Relaxed structures: Imma Zn2SnO4(100) [spinel (110)] on F-43m BeSe(110)

1 cell of Zn2SnO4(100) on 3 of BeSe(110), with [010] along [1-1-2]; the film is strained by +3.1% and +1.2% in the plane and −2.0% along its normal. The learned potential PET-MAD placed the film on the substrate, for up to three pairs of terminations. DFT then relaxed up to 6 Å on each side of the interface, with the rest of the substrate held and the rest of the film rigid, and the same atoms of each slab alone.

The interface (30 Be, 64 O, 30 Se, 16 Sn and 32 Zn atoms), relaxed in r2SCAN+rVV10:
172
Lattice="3.6455 5.1555 0 -7.291 5.1555 0 0 0 56" pbc="T T F"
Se 0.002 1.208 7.123
Se -3.643 6.363 7.123
Se 0.002 6.363 7.123
Be -1.821 2.209 7.671
Be -5.466 7.365 7.671
Be -1.821 7.365 7.671
Be 0.003 0.011 9.001
Be -3.643 5.167 9.001
Be 0.003 5.167 9.001
Se -5.467 3.871 9.063
Se -1.821 3.871 9.063
Se 1.824 3.871 9.063
Se 0.001 1.28 10.87
Be -1.821 2.573 10.892
Se -3.645 6.436 10.87
Se 0.001 6.436 10.87
Be -5.467 7.729 10.892
Be -1.821 7.729 10.892
Be 0 0 12.692
Se -5.468 3.867 12.692
Se -1.823 3.867 12.692
Se 1.823 3.867 12.692
Be -3.646 5.155 12.692
Be 0 5.155 12.692
Se 0 1.289 14.514
Be -1.823 2.578 14.514
Be 1.823 2.578 14.514
Se -3.646 6.444 14.514
Se 0 6.444 14.514
Be -1.823 7.733 14.514
Be 0 0 16.337
Se -5.468 3.867 16.337
Se -1.823 3.867 16.337
Se 1.823 3.867 16.337
Be -3.646 5.155 16.337
Be 0 5.155 16.337
Se 0 1.289 18.16
Be -1.823 2.578 18.16
Be 1.823 2.578 18.16
Se -3.646 6.444 18.16
Se 0 6.444 18.16
Be -1.823 7.733 18.16
Se -1.835 3.861 19.981
Se 1.81 3.875 19.972
Be -3.647 5.155 19.982
Be -0.02 5.154 19.972
Se -1.818 9.016 19.997
Be -3.644 10.304 19.974
Se -0.028 1.281 21.77
Se -0.001 6.438 21.826
Se -3.654 6.47 21.778
Be -5.486 7.704 21.752
Be -1.828 7.725 21.837
Be -1.833 2.619 21.858
Be -0.124 4.832 23.284
Se 1.772 3.81 23.645
Be 0.008 0.107 23.683
Se -1.887 3.81 23.708
Be -3.57 5.275 23.651
Se -1.86 8.988 23.671
O -0.068 1.053 24.892
O -3.785 6.029 25.02
Sn -5.571 6.953 25.5
Zn -4.342 4.033 25.821
Zn 3.174 5.092 26.517
O -2.925 3.013 26.627
O -1.009 5.561 26.617
O -5.783 5.265 26.681
Zn -2.777 6.774 26.675
O -4.507 8.188 26.669
O -0.125 2.809 27.939
Sn -1.693 4.098 27.896
O 1.848 5.512 27.908
Sn 0.102 6.682 27.908
O -1.682 7.821 28.029
O -3.31 5.401 28.112
Zn 1.614 3.543 28.271
Zn -5.07 4.593 28.385
Zn -0.859 1.569 29.433
O -2.626 2.786 29.351
O -0.752 5.382 29.368
O -6.331 5.419 29.615
Zn -2.518 6.613 29.552
O -4.456 7.96 29.619
O 0.177 2.637 30.965
Zn -3.712 3.564 30.966
Zn 0.251 4.644 30.966
O 2.113 5.371 30.966
O -3.638 5.571 30.966
Sn -5.375 6.683 30.966
O -1.927 7.992 30.967
Sn -3.552 9.261 30.966
Zn -0.82 1.528 32.432
O -6.299 5.401 32.355
Zn -2.643 6.683 32.433
O -4.452 7.964 32.355
O -2.63 2.809 32.51
O -0.828 5.401 32.51
O -0.105 2.836 33.899
Zn 1.756 3.564 33.899
Sn -1.729 4.106 33.898
Zn -5.217 4.644 33.898
O -3.356 5.371 33.898
O 1.83 5.571 33.898
Sn 0.093 6.683 33.898
O -1.645 7.792 33.898
O -2.63 2.809 35.287
O -0.831 5.401 35.287
Zn -0.82 1.527 35.365
O -6.296 5.401 35.442
Zn -2.642 6.683 35.364
O -4.452 7.964 35.442
O 0.177 2.637 36.83
Zn -3.712 3.564 36.831
Zn 0.251 4.644 36.831
O 2.113 5.371 36.83
O -3.638 5.571 36.831
Sn -5.375 6.683 36.831
O -1.927 7.992 36.831
Sn -3.552 9.261 36.831
O -6.299 5.401 38.219
O -4.452 7.964 38.219
Zn -0.82 1.528 38.297
Zn -2.643 6.683 38.297
O -2.63 2.809 38.375
O -0.828 5.401 38.374
O -0.105 2.836 39.764
Zn 1.756 3.564 39.763
Sn -1.729 4.106 39.763
Zn -5.217 4.644 39.763
O -3.356 5.371 39.763
O 1.83 5.571 39.763
Sn 0.093 6.683 39.763
O -1.645 7.792 39.763
Zn -0.82 1.527 41.23
O -2.63 2.809 41.152
O -0.831 5.401 41.152
Zn -2.642 6.683 41.229
O -6.296 5.401 41.307
O -4.452 7.964 41.307
O 0.177 2.637 42.695
Zn -3.712 3.564 42.696
Zn 0.251 4.644 42.696
O 2.113 5.371 42.695
O -3.638 5.571 42.695
Sn -5.375 6.683 42.695
O -1.927 7.992 42.696
Sn -3.552 9.261 42.695
O -4.425 7.937 44.045
Zn -0.867 1.553 44.119
O -6.301 5.409 44.076
O -2.64 2.854 44.233
Zn -2.633 6.66 44.164
O -0.871 5.391 44.283
Zn 1.753 3.546 45.524
O -0.09 2.844 45.593
O 1.768 5.528 45.581
Sn 0.066 6.74 45.595
O -1.676 7.798 45.645
Sn -1.728 4.076 45.727
Zn -5.265 4.663 45.701
O -3.351 5.343 45.788
Zn -0.625 1.409 46.891
O -2.416 2.593 46.987
O -4.636 7.958 47.02
O -6.412 5.358 47.122
O -0.799 5.43 47.069
Zn -2.93 6.773 47.082
Zn 0.684 5.319 48.107
Sn -3.655 9.145 48.261
O -2.494 7.681 48.743
O 2.31 5.369 48.846

The strained slab of Imma Zn2SnO4(100) [spinel (110)] alone (64 O, 16 Sn and 32 Zn atoms), relaxed in r2SCAN+rVV10:
112
Lattice="3.6455 5.1555 0 -7.291 5.1555 0 0 0 38.4" pbc="T T F"
O -3.568 5.903 7.248
O 0.05 1.692 7.256
Sn -5.439 6.424 7.759
Zn -3.705 4.177 8.078
O -5.587 4.585 8.548
Zn -0.967 1.571 8.799
O -2.686 2.818 8.93
O -1.055 5.497 9.029
Zn -2.807 6.834 8.958
O -4.619 7.735 8.982
O 1.797 5.593 10.187
O -0.17 2.806 10.305
Zn 1.713 3.566 10.307
Sn 0.012 6.649 10.313
Sn -1.736 4.115 10.379
O -3.424 5.276 10.397
O -1.727 7.731 10.417
Zn -5.289 4.542 10.482
O -2.68 2.76 11.712
Zn -0.895 1.524 11.803
O -0.825 5.371 11.772
Zn -2.704 6.632 11.831
O -6.373 5.394 11.885
O -4.515 7.96 11.913
O 0.126 2.618 13.277
Zn -3.764 3.546 13.278
Zn 0.199 4.626 13.278
O 2.061 5.353 13.277
O -3.69 5.553 13.277
Sn -5.428 6.664 13.277
O -1.979 7.973 13.278
Sn -3.604 9.242 13.277
Zn -0.872 1.509 14.744
O -6.351 5.382 14.666
Zn -2.695 6.664 14.744
O -4.504 7.946 14.666
O -2.682 2.79 14.822
O -0.88 5.382 14.821
O -0.157 2.818 16.211
Zn 1.704 3.546 16.21
Sn -1.781 4.087 16.21
Zn -5.269 4.626 16.21
O -3.408 5.353 16.21
O 1.778 5.553 16.21
Sn 0.041 6.664 16.21
O -1.697 7.774 16.209
O -2.682 2.79 17.599
O -0.883 5.382 17.599
Zn -0.872 1.509 17.677
Zn -2.694 6.665 17.676
O -6.348 5.382 17.753
O -4.505 7.946 17.754
O 0.126 2.618 19.142
Zn -3.764 3.546 19.143
Zn 0.199 4.626 19.142
O 2.061 5.353 19.142
O -3.69 5.553 19.142
Sn -5.428 6.664 19.142
O -1.979 7.973 19.143
Sn -3.604 9.242 19.142
O -6.351 5.382 20.531
O -4.504 7.946 20.531
Zn -0.872 1.509 20.609
Zn -2.695 6.664 20.609
O -2.682 2.79 20.686
O -0.88 5.382 20.686
O -0.157 2.818 22.075
Zn 1.704 3.546 22.075
Sn -1.781 4.087 22.074
Zn -5.269 4.626 22.075
O -3.408 5.353 22.074
O 1.778 5.553 22.075
Sn 0.041 6.664 22.075
O -1.697 7.774 22.074
Zn -0.872 1.509 23.541
O -2.682 2.79 23.463
O -0.883 5.382 23.463
Zn -2.694 6.665 23.541
O -6.348 5.382 23.618
O -4.505 7.946 23.619
O 0.126 2.618 25.007
Zn -3.764 3.546 25.008
Zn 0.199 4.626 25.007
O 2.061 5.353 25.007
O -3.69 5.553 25.007
Sn -5.428 6.664 25.007
O -1.979 7.973 25.008
Sn -3.604 9.242 25.007
Zn -0.919 1.534 26.431
O -6.353 5.391 26.388
O -4.477 7.918 26.357
O -2.692 2.836 26.545
Zn -2.685 6.641 26.476
O -0.923 5.372 26.595
Zn 1.701 3.527 27.835
O -0.142 2.826 27.904
O 1.716 5.509 27.892
Sn 0.014 6.721 27.907
Sn -1.78 4.058 28.039
Zn -5.317 4.644 28.013
O -1.728 7.78 27.957
O -3.403 5.325 28.099
Zn -0.677 1.391 29.203
O -2.468 2.575 29.298
O -4.688 7.94 29.331
O -6.464 5.339 29.434
O -0.851 5.411 29.381
Zn -2.982 6.754 29.394
Zn 0.632 5.301 30.419
Sn -3.707 9.126 30.573
O -2.546 7.662 31.055
O 2.258 5.351 31.157

The interface (30 Be, 64 O, 30 Se, 16 Sn and 32 Zn atoms), relaxed in r2SCAN+rVV10:
172
Lattice="3.6455 5.1555 0 -7.291 5.1555 0 0 0 56" pbc="T T F"
Se 0.002 1.208 7.079
Se -3.643 6.363 7.079
Se 0.002 6.363 7.079
Be -1.821 2.209 7.627
Be -5.466 7.365 7.627
Be -1.821 7.365 7.627
Be 0.003 0.011 8.957
Se -5.467 3.871 9.019
Se -1.821 3.871 9.019
Se 1.824 3.871 9.019
Be -3.643 5.167 8.957
Be 0.003 5.167 8.957
Se 0.001 1.28 10.826
Be -1.821 2.573 10.848
Se -3.645 6.436 10.826
Se 0.001 6.436 10.826
Be -5.467 7.729 10.848
Be -1.821 7.729 10.848
Be 0 0 12.648
Se -5.468 3.867 12.648
Se -1.823 3.867 12.648
Se 1.823 3.867 12.648
Be -3.646 5.155 12.648
Be 0 5.155 12.648
Se 0 1.289 14.47
Be -1.823 2.578 14.47
Be 1.823 2.578 14.47
Se -3.646 6.444 14.47
Se 0 6.444 14.47
Be -1.823 7.733 14.47
Be 0 0 16.293
Se -5.468 3.867 16.293
Se -1.823 3.867 16.293
Se 1.823 3.867 16.293
Be -3.646 5.155 16.293
Be 0 5.155 16.293
Se 0 1.289 18.116
Be -1.823 2.578 18.116
Be 1.823 2.578 18.116
Se -3.646 6.444 18.116
Se 0 6.444 18.116
Be -1.823 7.733 18.116
Se -1.816 3.843 19.931
Se 1.801 3.879 19.921
Be -3.62 5.132 19.882
Be 3.637 5.147 19.931
Se -5.452 3.866 19.962
Be -0.016 5.184 19.994
Se -3.629 6.53 21.627
Be -1.912 2.507 21.738
Be 1.806 2.593 21.732
Se -0.021 1.28 21.776
Be -1.72 7.709 21.802
Se -0.001 6.355 21.898
Be -3.715 4.981 23.032
Be -3.683 9.986 23.237
Se -1.952 3.907 23.481
Se 1.983 3.55 23.665
Se -5.41 3.89 23.748
Be 0.116 4.537 24.144
Zn -3.256 3.107 25.43
O 0.068 4.671 25.65
O -1.608 1.907 25.683
Sn -0.636 3.185 26.946
O -2.448 4.306 26.928
O -0.455 7.127 26.892
O 1.04 2.085 27.044
Sn 1.212 5.76 26.979
O 2.808 4.541 27.067
Zn -2.057 6.15 27.282
Zn -6.498 5.41 27.371
Zn 2.172 3.129 28.283
O 0.167 4.553 28.322
O -1.607 1.954 28.416
Zn -3.354 3.188 28.429
O -5.19 4.487 28.517
O -3.342 7.042 28.5
Zn -0.502 1.169 29.9
O -2.668 4.52 29.899
Zn -0.785 5.231 29.932
Sn -4.285 5.777 29.915
O -5.891 7.038 29.891
O -0.74 7.248 29.884
Sn -2.466 8.359 29.912
O -4.187 9.452 29.9
O -5.181 4.477 31.285
O -3.38 7.072 31.285
O -1.556 1.914 31.439
Zn -3.37 3.198 31.362
Zn 2.098 3.197 31.362
O 0.287 4.477 31.44
O 1.103 2.087 32.829
Sn -0.636 3.196 32.828
O -2.371 4.307 32.828
O 2.815 4.506 32.828
Zn -6.254 5.245 32.829
Sn 1.187 5.774 32.828
Zn -2.306 6.304 32.828
O -0.438 7.043 32.828
O -1.557 1.917 34.217
O 0.287 4.477 34.217
Zn -3.37 3.197 34.294
Zn 2.098 3.198 34.295
O -5.181 4.477 34.372
O -3.379 7.07 34.372
Zn -0.483 1.149 35.761
O -2.654 4.506 35.76
Zn -0.786 5.245 35.761
Sn -4.281 5.774 35.76
O -5.906 7.043 35.76
O -0.72 7.242 35.761
Sn -2.458 8.351 35.76
O -4.194 9.463 35.76
O -5.181 4.477 37.149
O -3.38 7.072 37.149
Zn -3.37 3.198 37.227
Zn 2.098 3.197 37.227
O -1.556 1.914 37.304
O 0.287 4.477 37.305
O 1.103 2.087 38.694
Sn -0.636 3.196 38.693
O -2.371 4.307 38.693
O 2.815 4.506 38.693
Zn -6.254 5.245 38.693
Sn 1.187 5.774 38.693
Zn -2.306 6.304 38.693
O -0.438 7.043 38.692
O -1.557 1.917 40.082
O 0.287 4.477 40.082
Zn -3.37 3.197 40.159
Zn 2.098 3.198 40.16
O -5.181 4.477 40.237
O -3.379 7.07 40.236
Zn -0.483 1.149 41.625
O -2.654 4.506 41.625
Zn -0.786 5.245 41.626
Sn -4.281 5.774 41.625
O -5.906 7.043 41.625
O -0.72 7.242 41.626
Sn -2.458 8.351 41.625
O -4.194 9.463 41.625
O -5.181 4.477 43.014
O -3.38 7.072 43.014
Zn -3.37 3.198 43.092
Zn 2.098 3.197 43.091
O -1.556 1.914 43.169
O 0.287 4.477 43.169
Sn -0.644 3.205 44.543
Sn 1.175 5.78 44.544
O 1.09 2.079 44.556
O -2.373 4.309 44.555
O 2.815 4.521 44.556
Zn -6.211 5.206 44.571
Zn -2.348 6.34 44.609
O -0.441 7.041 44.554
O -1.547 1.909 45.938
Zn 2.206 3.121 45.939
O 0.292 4.474 45.932
Zn -3.366 3.196 46.144
O -5.239 4.521 46.143
O -3.416 7.096 46.18
Zn -0.304 1.03 47.147
Zn -1.022 5.408 47.058
O -2.62 4.535 47.423
O -0.734 7.205 47.425
O 1.291 1.963 47.52
O 2.995 4.37 47.519
Sn -4.25 5.697 47.646
Sn -2.375 8.352 47.646
Zn 2.192 3.133 48.711
O -5.329 4.585 48.874
O -3.544 7.19 48.91

The strained slab of Imma Zn2SnO4(100) [spinel (110)] alone (64 O, 16 Sn and 32 Zn atoms), relaxed in r2SCAN+rVV10:
112
Lattice="3.6455 5.1555 0 -7.291 5.1555 0 0 0 38.4" pbc="T T F"
O -1.726 2.034 7.521
O 0.144 4.579 7.553
Zn -3.293 3.142 7.7
Sn -0.563 3.198 8.785
Sn 1.21 5.705 8.784
O -2.468 4.36 8.911
O -0.521 7.114 8.91
O 1.074 2.051 9.005
O 2.837 4.544 9.004
Zn -2.109 6.171 9.304
Zn -6.502 5.411 9.402
O -1.591 1.938 10.256
Zn 2.104 3.192 10.282
O 0.216 4.527 10.283
Zn -3.261 3.119 10.487
O -5.179 4.475 10.502
O -3.368 7.06 10.493
Zn -0.533 1.188 11.825
O -2.657 4.522 11.87
Zn -0.745 5.206 11.863
Sn -4.294 5.779 11.886
O -5.91 7.036 11.87
O -0.738 7.236 11.869
Sn -2.469 8.36 11.886
O -4.193 9.464 11.869
Zn -3.373 3.197 13.336
Zn 2.095 3.197 13.336
O -5.184 4.476 13.258
O -3.383 7.072 13.258
O -1.559 1.914 13.413
O 0.284 4.476 13.414
O 1.1 2.086 14.803
Sn -0.638 3.195 14.802
O -2.374 4.306 14.802
O 2.812 4.506 14.802
Zn -6.257 5.245 14.802
Sn 1.184 5.774 14.802
Zn -2.309 6.304 14.802
O -0.441 7.043 14.801
O -1.56 1.916 16.191
O 0.284 4.476 16.191
Zn -3.373 3.197 16.268
Zn 2.095 3.197 16.268
O -5.184 4.476 16.346
O -3.382 7.069 16.345
Zn -0.486 1.148 17.734
O -2.656 4.506 17.734
Zn -0.789 5.245 17.735
Sn -4.284 5.774 17.734
O -5.909 7.043 17.734
O -0.723 7.242 17.735
Sn -2.461 8.351 17.734
O -4.196 9.462 17.734
O -5.184 4.476 19.123
O -3.383 7.072 19.123
Zn -3.373 3.197 19.201
Zn 2.095 3.197 19.2
O -1.559 1.914 19.278
O 0.284 4.476 19.278
O 1.1 2.086 20.667
Sn -0.638 3.195 20.666
O -2.374 4.306 20.666
O 2.812 4.506 20.666
Zn -6.257 5.245 20.667
Sn 1.184 5.774 20.666
Zn -2.309 6.304 20.667
O -0.441 7.043 20.666
O -1.56 1.916 22.055
Zn -3.373 3.197 22.133
Zn 2.095 3.197 22.133
O 0.284 4.476 22.055
O -5.184 4.476 22.211
O -3.382 7.069 22.21
Zn -0.486 1.148 23.599
O -2.656 4.506 23.599
Zn -0.789 5.245 23.599
Sn -4.284 5.774 23.599
O -5.909 7.043 23.599
O -0.723 7.242 23.6
Sn -2.461 8.351 23.599
O -4.196 9.462 23.599
O -5.184 4.476 24.988
O -3.383 7.072 24.988
O -1.559 1.914 25.143
Zn -3.373 3.197 25.066
Zn 2.095 3.197 25.065
O 0.284 4.476 25.143
O 1.087 2.078 26.53
Sn -0.647 3.205 26.517
O -2.375 4.308 26.529
O 2.813 4.521 26.53
Zn -6.213 5.205 26.545
Sn 1.172 5.779 26.517
O -0.443 7.04 26.527
Zn -2.351 6.339 26.582
O -1.55 1.908 27.912
Zn 2.203 3.12 27.913
O 0.289 4.474 27.906
Zn -3.368 3.196 28.118
O -5.242 4.52 28.117
O -3.419 7.095 28.154
Zn -1.025 5.407 29.032
Zn -0.306 1.029 29.121
O -2.622 4.534 29.396
O -0.737 7.204 29.398
O 1.288 1.962 29.493
O 2.992 4.369 29.493
Sn -4.253 5.697 29.62
Sn -2.377 8.352 29.619
Zn 2.19 3.132 30.685
O -5.332 4.584 30.848
O -3.547 7.189 30.883
